Relaxed structures: R-3 MgPSe3(0001) on Fd-3m C(111)

1 cell of MgPSe3(0001) on 7 of C(111), with [11-20] along [2-31]; the film is strained by +4.2% and +4.2% in the plane and −2.3% along its normal. The learned potential PET-MAD placed the film on the substrate, for up to three pairs of terminations. DFT then relaxed up to 6 Å on each side of the interface, with the rest of the substrate held and the rest of the film rigid, and the same atoms of each slab alone.

The strained slab of R-3 MgPSe3(0001) alone (6 Mg, 6 P and 18 Se atoms), relaxed in r2SCAN+rVV10:
30
Lattice="-1.2582 6.5379 0 -5.0329 -4.3586 0 0 0 30.24" pbc="T T F"
Se -5.37 -2.116 6.895
Se -1.733 -1.405 6.893
Se -4.17 1.392 6.893
P -3.758 -0.709 7.461
Mg -6.27 2.196 8.576
Mg -2.5 2.925 8.554
P -3.754 -0.709 9.666
Se -3.334 -2.807 10.234
Se -5.783 -0.024 10.232
Se -2.146 0.707 10.23
Se -4.243 1.521 13.449
Se -0.415 2.115 13.448
Se -2.845 5.132 13.444
P -5.018 -4.343 14.015
Mg -3.758 -0.71 15.09
Mg -2.499 2.923 15.144
P -5.019 -4.343 16.221
Se -3.418 -2.919 16.787
Se -5.843 0.096 16.788
Se -2.018 0.696 16.785
Se -4.114 1.516 20.007
Se -0.478 2.245 20.009
Se -2.927 5.028 20.011
P -2.507 2.928 20.579
Mg -5.025 -4.336 21.661
Mg -3.765 -0.702 21.691
P -2.505 2.925 22.783
Se -2.094 0.824 23.347
Se -4.533 3.618 23.342
Se -0.896 4.339 23.345
